Relaxed structures: P63/mmc TiSe(10-10) on Fm-3m Cu(111)

4 cells of TiSe(10-10) on 17 of Cu(111), with [1-210] along [2-31]; the film is strained by +4.5% and −2.7% in the plane and −0.6% along its normal. The learned potential PET-MAD placed the film on the substrate, for up to three pairs of terminations. DFT then relaxed up to 6 Å on each side of the interface, with the rest of the substrate held and the rest of the film rigid, and the same atoms of each slab alone.

The interface (102 Cu, 32 Se and 32 Ti atoms), relaxed in r2SCAN+rVV10:
166
Lattice="-1.262 6.5574 0 -13.8817 -2.1858 0 0 0 35.84" pbc="T T F"
Cu -12.619 -1.462 6.622
Cu -10.095 -1.462 6.622
Cu -13.881 0.724 6.622
Cu -11.357 0.724 6.622
Cu -8.833 0.724 6.622
Cu -6.309 0.724 6.622
Cu -3.785 0.724 6.622
Cu -1.261 0.724 6.622
Cu -12.619 2.91 6.622
Cu -10.095 2.91 6.622
Cu -7.571 2.909 6.622
Cu -5.047 2.91 6.622
Cu -2.523 2.909 6.622
Cu -8.833 5.095 6.622
Cu -6.309 5.095 6.622
Cu -3.785 5.095 6.622
Cu -1.261 5.095 6.622
Cu -13.882 -0.734 8.649
Cu -11.358 -0.734 8.649
Cu -8.834 -0.734 8.649
Cu -6.31 -0.734 8.649
Cu -12.62 1.452 8.649
Cu -10.096 1.452 8.649
Cu -7.572 1.452 8.649
Cu -5.048 1.452 8.649
Cu -2.524 1.452 8.649
Cu -13.882 3.638 8.649
Cu -11.358 3.638 8.649
Cu -8.834 3.638 8.649
Cu -6.31 3.638 8.649
Cu -3.786 3.638 8.649
Cu -1.262 3.638 8.649
Cu -5.048 5.824 8.649
Cu -2.524 5.824 8.649
Cu -13.877 -2.184 10.682
Cu -12.615 0.002 10.682
Cu -10.091 0.002 10.682
Cu -7.567 0.002 10.682
Cu -5.043 0.002 10.682
Cu -2.519 0.002 10.682
Cu -13.877 2.188 10.682
Cu -11.353 2.188 10.682
Cu -8.829 2.188 10.682
Cu -6.305 2.188 10.682
Cu -3.781 2.188 10.682
Cu -1.257 2.188 10.682
Cu -12.615 4.374 10.682
Cu -10.091 4.374 10.682
Cu -7.567 4.374 10.682
Cu -5.043 4.374 10.682
Cu -2.519 4.374 10.682
Cu -12.61 -1.447 12.717
Cu -13.878 0.75 12.704
Cu -11.347 0.716 12.749
Cu -8.833 0.736 12.74
Cu -6.309 0.745 12.727
Cu -3.796 0.719 12.739
Cu -1.269 0.741 12.707
Cu -12.594 2.915 12.733
Cu -10.095 2.92 12.747
Cu -7.572 2.928 12.729
Cu -2.532 2.922 12.736
Cu -8.837 5.113 12.735
Cu -6.311 5.103 12.739
Cu -3.788 5.09 12.742
Cu -1.26 5.122 12.703
Cu -10.094 -1.46 12.767
Cu -5.041 2.918 12.756
Cu -13.883 -0.694 14.707
Cu -13.843 3.639 14.724
Cu -1.259 3.692 14.725
Cu -2.534 5.844 14.746
Cu -11.37 -0.759 14.844
Cu -8.851 -0.711 14.807
Cu -6.3 -0.694 14.762
Cu -12.598 1.448 14.781
Cu -2.558 1.44 14.753
Cu -10.125 1.457 14.794
Cu -7.573 1.485 14.771
Cu -5.035 1.452 14.813
Cu -6.292 3.644 14.784
Cu -8.832 3.668 14.786
Cu -5.037 5.791 14.808
Cu -11.363 3.638 14.862
Cu -3.787 3.613 14.858
Cu -13.773 -2.125 16.636
Cu -1.359 2.203 16.647
Cu -7.551 0.029 16.776
Cu -2.531 0.039 16.848
Cu -13.825 2.227 16.764
Cu -8.935 2.181 16.772
Cu -6.223 2.222 16.828
Cu -7.437 4.423 16.763
Cu -2.555 4.414 16.787
Cu -12.601 0.025 16.857
Cu -10.173 0.014 16.904
Cu -4.949 0.033 16.881
Cu -10.149 4.387 16.857
Cu -11.375 2.227 17.032
Cu -5.004 4.375 17.03
Cu -12.617 4.394 17.147
Cu -3.763 2.21 17.16
Se -7.617 1.701 18.707
Se -0.543 2.81 18.707
Se -8.718 4.897 18.713
Se -1.893 5.966 18.711
Ti -5.723 0.042 19.438
Ti -12.669 -1.083 19.485
Ti -9.329 -0.008 19.469
Ti -2.377 1.117 19.511
Ti -13.434 2.787 19.514
Ti -9.856 2.775 19.474
Ti -6.482 3.814 19.497
Ti -2.887 3.799 19.506
Se -11.468 1.089 20.409
Se -4.553 2.165 20.425
Se -11.772 4.427 20.433
Se -4.856 5.503 20.403
Se -7.519 0.026 21.472
Se -0.577 1.117 21.474
Se -8.174 3.301 21.481
Se -1.229 4.393 21.485
Ti -9.622 1.366 22.291
Ti -2.683 2.452 22.262
Ti -13.632 4.125 22.269
Ti -6.693 5.208 22.289
Ti -13.05 0.856 22.46
Ti -6.119 1.951 22.466
Ti -10.214 4.692 22.471
Ti -3.282 5.781 22.456
Se -11.011 -0.522 23.398
Se -4.07 0.567 23.396
Se -11.623 2.758 23.393
Se -4.68 3.849 23.39
Se -7.845 1.663 24.41
Se -0.904 2.756 24.41
Se -8.476 4.942 24.41
Se -1.535 6.035 24.41
Ti -12.781 -0.802 25.421
Ti -9.222 -0.245 25.42
Ti -5.84 0.291 25.421
Ti -2.281 0.848 25.42
Ti -13.412 2.477 25.421
Ti -9.853 3.034 25.42
Ti -6.471 3.57 25.421
Ti -2.912 4.127 25.42
Se -11.317 1.117 26.199
Se -4.376 2.209 26.199
Se -11.948 4.395 26.199
Se -5.007 5.488 26.199
Se -7.534 0.027 27.533
Se -0.593 1.12 27.533
Se -8.165 3.305 27.533
Se -1.224 4.398 27.533
Ti -12.856 0.875 28.054
Ti -9.78 1.36 28.05
Ti -5.915 1.968 28.054
Ti -2.84 2.453 28.05
Ti -13.487 4.154 28.054
Ti -10.411 4.639 28.05
Ti -6.546 5.247 28.054
Ti -3.47 5.732 28.05
Se -11 -0.522 29.34
Se -4.059 0.571 29.34
Se -11.631 2.757 29.34
Se -4.69 3.85 29.34

The strained slab of P63/mmc TiSe(10-10) alone (32 Se and 32 Ti atoms), relaxed in r2SCAN+rVV10:
64
Lattice="-1.262 6.5574 0 -13.8817 -2.1858 0 0 0 24" pbc="T T F"
Se -7.843 1.666 6.556
Se -0.902 2.759 6.556
Se -8.474 4.945 6.556
Se -1.533 6.038 6.556
Ti -12.92 -0.818 7.816
Ti -9.075 -0.221 7.816
Ti -5.979 0.275 7.816
Ti -2.134 0.872 7.816
Ti -13.551 2.46 7.816
Ti -9.706 3.058 7.816
Ti -6.61 3.553 7.816
Ti -2.765 4.151 7.816
Se -11.313 1.12 8.298
Se -4.372 2.213 8.298
Se -11.944 4.398 8.298
Se -5.003 5.491 8.298
Se -7.527 0.026 9.677
Se -0.586 1.119 9.677
Se -8.158 3.305 9.677
Se -1.217 4.398 9.677
Ti -12.993 0.86 10.368
Ti -9.633 1.379 10.369
Ti -6.052 1.953 10.368
Ti -2.692 2.471 10.369
Ti -13.624 4.139 10.368
Ti -10.264 4.657 10.369
Ti -6.683 5.231 10.368
Ti -3.323 5.75 10.369
Se -10.998 -0.52 11.442
Se -4.057 0.573 11.442
Se -11.629 2.758 11.442
Se -4.688 3.851 11.442
Se -7.841 1.666 12.495
Se -0.9 2.759 12.495
Se -8.472 4.945 12.495
Se -1.531 6.038 12.495
Ti -12.777 -0.799 13.506
Ti -9.218 -0.242 13.505
Ti -5.836 0.294 13.506
Ti -2.277 0.851 13.505
Ti -13.408 2.48 13.506
Ti -9.849 3.037 13.505
Ti -6.467 3.573 13.506
Ti -2.908 4.13 13.505
Se -11.313 1.12 14.284
Se -4.372 2.212 14.284
Se -11.944 4.398 14.284
Se -5.003 5.491 14.284
Se -7.529 0.03 15.618
Se -0.589 1.123 15.618
Se -8.16 3.308 15.618
Se -1.22 4.401 15.618
Ti -12.851 0.878 16.139
Ti -9.776 1.363 16.135
Ti -5.91 1.971 16.139
Ti -2.835 2.456 16.135
Ti -13.482 4.157 16.139
Ti -10.407 4.642 16.135
Ti -6.541 5.25 16.139
Ti -3.466 5.735 16.135
Se -10.995 -0.519 17.425
Se -4.054 0.574 17.425
Se -11.626 2.76 17.425
Se -4.685 3.853 17.425
